Relaxed surfaces of Ag2SnTe2Se (Cmc21)

Miller indices refer to the conventional cell with roughly a = 13.7 Å, b = 7.8 Å, c = 7.4 Å. A slab's termination, or an adsorbate's site, needn't be the most stable one. Unless it was free, the lattice is the bulk crystal's, which may come from another functional.

A (100) slab with O added as an adsorbate (8 Ag, 1 O, 4 Se, 4 Sn and 8 Te atoms), relaxed in r2SCAN+rVV10 with the first 16 atoms held:
25
Lattice="7.2447 0 0 0 7.6246 0 0 0 25.6536" pbc="T T F"
Te 0.882 1.488 5.901
Te 4.505 6.136 5.901
Ag 3.328 0.779 6.847
Ag 6.95 6.845 6.847
Sn 0.129 2.596 8.249
Se 4.702 2.586 8.22
Se 1.08 5.039 8.22
Sn 3.752 5.028 8.249
Ag 3.668 1.26 10.253
Ag 0.046 6.365 10.253
Te 0.937 1.341 10.523
Te 4.559 6.283 10.523
Te 4.559 2.471 12.63
Te 0.937 5.153 12.63
Ag 0.046 2.552 12.901
Ag 3.668 5.072 12.901
Sn 3.664 1.044 14.775
Se 1.045 1.112 14.814
Sn 0.147 6.287 14.968
Se 4.732 6.311 14.953
Ag 0.023 2.942 16.299
O 3.702 1.462 16.693
Ag 3.521 4.834 16.744
Te 0.952 5.306 17.357
Te 4.942 2.738 17.585

A (100) slab with S added as an adsorbate (8 Ag, 1 S, 4 Se, 4 Sn and 8 Te atoms), relaxed in r2SCAN+rVV10 with the first 16 atoms held:
25
Lattice="7.2447 0 0 0 7.6246 0 0 0 25.6536" pbc="T T F"
Te 0.882 1.488 5.901
Te 4.505 6.136 5.901
Ag 3.328 0.779 6.847
Ag 6.95 6.845 6.847
Sn 0.129 2.596 8.249
Se 4.702 2.586 8.22
Se 1.08 5.039 8.22
Sn 3.752 5.028 8.249
Ag 3.668 1.26 10.253
Ag 0.046 6.365 10.253
Te 0.937 1.341 10.523
Te 4.559 6.283 10.523
Te 4.559 2.471 12.63
Te 0.937 5.153 12.63
Ag 0.046 2.552 12.901
Ag 3.668 5.072 12.901
Sn 7.24 6.495 14.816
Sn 3.78 1.212 14.919
Se 4.611 6.366 14.928
Se 1.123 1.27 14.954
Ag 7.14 3.097 16.373
Ag 3.703 4.593 17.086
Te 4.707 2.175 17.291
Te 0.257 5.596 17.452
S 2.418 6.465 17.877

A (100) slab with S added as an adsorbate (8 Ag, 1 S, 4 Se, 4 Sn and 8 Te atoms), relaxed in r2SCAN+rVV10 with the first 16 atoms held:
25
Lattice="7.2447 0 0 0 7.6246 0 0 0 25.6536" pbc="T T F"
Te 0.882 1.488 5.901
Te 4.505 6.136 5.901
Ag 3.328 0.779 6.847
Ag 6.95 6.845 6.847
Sn 0.129 2.596 8.249
Se 4.702 2.586 8.22
Se 1.08 5.039 8.22
Sn 3.752 5.028 8.249
Ag 3.668 1.26 10.253
Ag 0.046 6.365 10.253
Te 0.937 1.341 10.523
Te 4.559 6.283 10.523
Te 4.559 2.471 12.63
Te 0.937 5.153 12.63
Ag 0.046 2.552 12.901
Ag 3.668 5.072 12.901
Sn 0.113 6.426 14.883
Se 4.686 6.441 14.915
Se 1.049 1.25 14.966
Sn 3.755 1.302 14.965
Ag 6.863 2.915 16.452
Ag 4.664 4.977 17.169
Te 0.873 5.218 17.319
Te 4.355 2.314 17.405
S 6.363 6.119 18.604

A (100) slab with S added as an adsorbate (8 Ag, 1 S, 4 Se, 4 Sn and 8 Te atoms), relaxed in r2SCAN+rVV10 with the first 16 atoms held:
25
Lattice="7.2447 0 0 0 7.6246 0 0 0 25.6536" pbc="T T F"
Te 0.882 1.488 5.901
Te 4.505 6.136 5.901
Ag 3.328 0.779 6.847
Ag 6.95 6.845 6.847
Sn 0.129 2.596 8.249
Se 4.702 2.586 8.22
Se 1.08 5.039 8.22
Sn 3.752 5.028 8.249
Ag 3.668 1.26 10.253
Ag 0.046 6.365 10.253
Te 0.937 1.341 10.523
Te 4.559 6.283 10.523
Te 4.559 2.471 12.63
Te 0.937 5.153 12.63
Ag 0.046 2.552 12.901
Ag 3.668 5.072 12.901
Se 4.735 6.541 14.728
Se 1.038 1.11 14.92
Sn 3.697 1.314 14.933
Sn 1.009 6.105 15.215
S 3.249 5.789 16.251
Ag 6.82 2.593 16.54
Ag 2.268 3.592 17.393
Te 4.315 1.819 17.515
Te 0.003 5.095 17.555

A (100) slab (8 Ag, 4 Se, 4 Sn and 8 Te atoms), relaxed in HSE06+D4 with the first 16 atoms held:
24
Lattice="7.2447 0 0 0 7.6246 0 0 0 25.6536" pbc="T T F"
Te 0.882 1.488 5.901
Te 4.505 6.136 5.901
Ag 3.328 0.779 6.847
Ag 6.95 6.845 6.847
Sn 0.129 2.596 8.249
Se 4.702 2.586 8.22
Se 1.08 5.039 8.22
Sn 3.752 5.028 8.249
Ag 3.668 1.26 10.253
Ag 0.046 6.365 10.253
Te 0.937 1.341 10.523
Te 4.559 6.283 10.523
Te 4.559 2.471 12.63
Te 0.937 5.153 12.63
Ag 0.046 2.552 12.901
Ag 3.668 5.072 12.901
Se 1.106 1.208 14.916
Sn 3.761 1.212 14.876
Sn 0.138 6.413 14.876
Se 4.729 6.417 14.916
Ag 6.96 2.998 16.349
Ag 3.338 4.626 16.349
Te 4.481 2.308 17.222
Te 0.859 5.316 17.222

A (100) slab with O added as an adsorbate (8 Ag, 1 O, 4 Se, 4 Sn and 8 Te atoms), relaxed in HSE06+D4 with the first 16 atoms held:
25
Lattice="7.2447 0 0 0 7.6246 0 0 0 25.6536" pbc="T T F"
Te 0.882 1.488 5.901
Te 4.505 6.136 5.901
Ag 3.328 0.779 6.847
Ag 6.95 6.845 6.847
Sn 0.129 2.596 8.249
Se 4.702 2.586 8.22
Se 1.08 5.039 8.22
Sn 3.752 5.028 8.249
Ag 3.668 1.26 10.253
Ag 0.046 6.365 10.253
Te 0.937 1.341 10.523
Te 4.559 6.283 10.523
Te 4.559 2.471 12.63
Te 0.937 5.153 12.63
Ag 0.046 2.552 12.901
Ag 3.668 5.072 12.901
Se 1.091 1.117 14.787
Sn 3.694 1.064 14.761
Sn 0.167 6.321 14.928
Se 4.771 6.353 14.906
Ag 0.071 2.916 16.335
O 3.753 1.484 16.66
Ag 3.53 4.895 16.712
Te 0.946 5.349 17.303
Te 4.946 2.784 17.557
